Relaxed structures from a DFT study of Ge on Si's site next to interstitial Si in Si (Fd-3m)

They can include metastable forms, forms that only their symmetry keeps from distorting, and reference structures, such as a clean host or a free molecule. Many lattices were held, and may come from another functional. Learned potentials proposed many of the starting structures, and made any amorphous part.

A supercell with the defect (1 Ge and 216 Si atoms, charge +1, net moment 1 μB), relaxed in HSE06:
217
Lattice="16.3327 0 0 0 0 16.3327 0 -16.3327 0" pbc="T T T"
Si 0.681 -15.653 0.681
Si 6.123 -15.658 0.687
Si 11.572 -15.652 0.679
Si 3.401 -12.933 0.682
Si 8.846 -12.931 0.679
Si 14.293 -12.931 0.678
Si 0.68 -10.21 0.679
Si 6.121 -10.208 0.681
Si 11.571 -10.209 0.678
Si 3.398 -7.485 0.678
Si 8.845 -7.484 0.681
Si 14.293 -7.485 0.678
Si 0.686 -4.762 0.686
Si 6.122 -4.762 0.68
Si 11.569 -4.761 0.681
Si 3.403 -2.042 0.683
Si 8.846 -2.038 0.68
Si 14.294 -2.04 0.682
Si 4.762 -14.293 2.042
Si 10.207 -14.296 2.031
Si 15.653 -14.291 2.04
Si 2.04 -11.57 2.04
Si 7.483 -11.573 2.036
Si 12.932 -11.57 2.037
Si 4.757 -8.847 2.037
Si 10.209 -8.848 2.036
Si 15.657 -8.845 2.033
Si 2.044 -6.124 2.043
Si 7.483 -6.123 2.039
Si 12.934 -6.123 2.037
Si 4.763 -3.402 2.043
Si 10.207 -3.398 2.038
Si 15.656 -3.401 2.041
Si 2.042 -0.68 2.042
Si 7.484 -0.684 2.045
Si 12.932 -0.679 2.04
Si 3.403 -15.654 3.403
Si 14.294 -15.655 3.4
Si 8.846 -15.648 3.395
Si 0.683 -12.933 3.4
Si 6.122 -12.93 3.4
Si 11.576 -12.947 3.386
Si 3.399 -10.207 3.398
Si 8.847 -10.213 3.389
Si 14.307 -10.214 3.388
Si 0.679 -7.485 3.398
Si 6.114 -7.481 3.393
Si 11.571 -7.486 3.392
Si 3.402 -4.763 3.402
Si 8.842 -4.756 3.395
Si 14.294 -4.762 3.397
Si 0.683 -2.042 3.402
Si 6.125 -2.045 3.406
Si 11.569 -2.038 3.398
Si 10.199 -11.599 4.731
Si 7.471 -8.859 4.735
Si 12.956 -8.839 4.735
Si 10.214 -6.114 4.742
Si 2.043 -14.294 4.762
Si 7.482 -14.293 4.758
Si 12.933 -14.296 4.76
Si 4.757 -11.571 4.757
Si 15.657 -11.571 4.761
Si 2.036 -8.847 4.757
Si 4.761 -6.122 4.761
Si 15.653 -6.122 4.759
Si 2.043 -3.402 4.763
Si 7.483 -3.406 4.766
Si 12.937 -3.397 4.753
Si 4.764 -0.682 4.763
Si 10.208 -0.672 4.753
Si 15.655 -0.681 4.762
Si 11.658 -10.302 6.036
Si 0.687 -15.658 6.123
Si 6.122 -15.651 6.123
Si 11.57 -15.652 6.12
Si 3.4 -12.93 6.122
Si 8.848 -12.939 6.118
Si 14.309 -12.948 6.117
Si 0.681 -10.208 6.121
Si 6.112 -10.202 6.111
Si 3.392 -7.481 6.114
Si 8.849 -7.499 6.07
Si 14.298 -7.488 6.121
Si 0.679 -4.762 6.122
Si 6.12 -4.767 6.123
Si 11.571 -4.754 6.106
Si 3.405 -2.044 6.124
Si 8.842 -2.027 6.109
Si 14.292 -2.039 6.122
Si 10.277 -8.919 7.337
Si 10.244 -3.353 7.446
Si 4.76 -14.291 7.482
Si 10.207 -14.295 7.482
Si 15.665 -14.299 7.484
Si 2.036 -11.573 7.483
Si 7.464 -11.578 7.459
Si 12.961 -11.601 7.492
Si 4.735 -8.859 7.47
Si 15.657 -8.846 7.483
Si 7.488 -6.168 7.489
Si 2.039 -6.122 7.483
Si 12.939 -6.105 7.465
Si 4.764 -3.404 7.484
Si 15.653 -3.399 7.482
Si 2.045 -0.683 7.484
Si 7.484 -0.677 7.484
Si 12.94 -0.669 7.482
Si 8.845 -15.651 8.845
Si 3.395 -15.647 8.846
Si 14.297 -15.646 8.846
Si 0.678 -12.931 8.846
Si 6.123 -12.936 8.846
Si 11.571 -12.941 8.842
Si 3.39 -10.212 8.847
Si 14.303 -10.212 8.842
Si 0.681 -7.484 8.845
Si 6.066 -7.495 8.848
Si 3.392 -4.753 8.842
Si 14.298 -4.761 8.848
Ge 8.848 -4.697 8.85
Si 0.679 -2.037 8.846
Si 6.107 -2.025 8.843
Si 11.58 -2.022 8.846
Si 8.855 -10.252 8.853
Si 11.614 -7.501 8.854
Si 9.118 -7.763 9.106
Si 2.032 -14.294 10.207
Si 7.484 -14.294 10.207
Si 12.933 -14.292 10.21
Si 4.737 -11.594 10.199
Si 10.225 -11.585 10.222
Si 15.654 -11.572 10.21
Si 12.947 -8.868 10.223
Si 2.036 -8.848 10.208
Si 4.739 -6.11 10.215
Si 15.656 -6.123 10.207
Si 2.036 -3.396 10.208
Si 7.445 -3.351 10.244
Si 12.955 -3.376 10.198
Si 4.752 -0.67 10.209
Si 10.208 -0.674 10.208
Si 15.658 -0.673 10.206
Si 7.344 -8.911 10.271
Si 10.291 -6.012 10.294
Si 0.679 -15.651 11.571
Si 6.121 -15.651 11.57
Si 11.571 -15.651 11.57
Si 3.388 -12.944 11.574
Si 8.844 -12.94 11.57
Si 14.291 -12.93 11.57
Si 0.678 -10.209 11.57
Si 11.571 -10.211 11.571
Si 3.392 -7.486 11.571
Si 8.852 -7.496 11.613
Si 14.299 -7.482 11.57
Si 0.681 -4.761 11.569
Si 6.104 -4.751 11.572
Si 3.397 -2.037 11.569
Si 8.846 -2.021 11.581
Si 14.305 -2.029 11.574
Si 6.044 -10.294 11.654
Si 11.657 -4.677 11.661
Si 4.76 -14.294 12.933
Si 10.21 -14.292 12.933
Si 15.651 -14.291 12.931
Si 2.038 -11.57 12.931
Si 12.933 -11.572 12.933
Si 10.222 -8.865 12.945
Si 15.652 -8.848 12.932
Si 2.037 -6.123 12.934
Si 7.464 -6.1 12.94
Si 4.752 -3.396 12.938
Si 15.657 -3.4 12.932
Si 2.039 -0.679 12.932
Si 7.482 -0.669 12.94
Si 12.932 -0.677 12.932
Si 7.494 -11.599 12.959
Si 4.737 -8.838 12.955
Si 12.96 -6.13 12.961
Si 10.197 -3.372 12.959
Si 3.401 -15.654 14.294
Si 14.292 -15.65 14.292
Si 8.846 -15.646 14.298
Si 0.679 -12.931 14.292
Si 6.118 -12.946 14.308
Si 11.57 -12.93 14.292
Si 3.389 -10.213 14.305
Si 8.844 -10.211 14.302
Si 14.291 -10.209 14.291
Si 0.678 -7.485 14.293
Si 6.122 -7.486 14.298
Si 11.569 -7.481 14.3
Si 3.397 -4.762 14.295
Si 8.847 -4.758 14.301
Si 14.309 -4.757 14.309
Si 0.682 -2.04 14.294
Si 6.122 -2.038 14.293
Si 11.575 -2.027 14.307
Si 2.04 -14.291 15.652
Si 7.484 -14.299 15.664
Si 12.931 -14.291 15.651
Si 4.761 -11.571 15.656
Si 10.21 -11.572 15.654
Si 15.652 -11.569 15.651
Si 2.034 -8.845 15.657
Si 7.484 -8.846 15.656
Si 12.932 -8.848 15.652
Si 4.76 -6.122 15.653
Si 10.206 -6.122 15.656
Si 15.662 -6.124 15.662
Si 2.041 -3.401 15.656
Si 7.481 -3.397 15.655
Si 12.933 -3.4 15.657
Si 4.762 -0.68 15.655
Si 10.206 -0.673 15.659
Si 15.652 -0.679 15.652
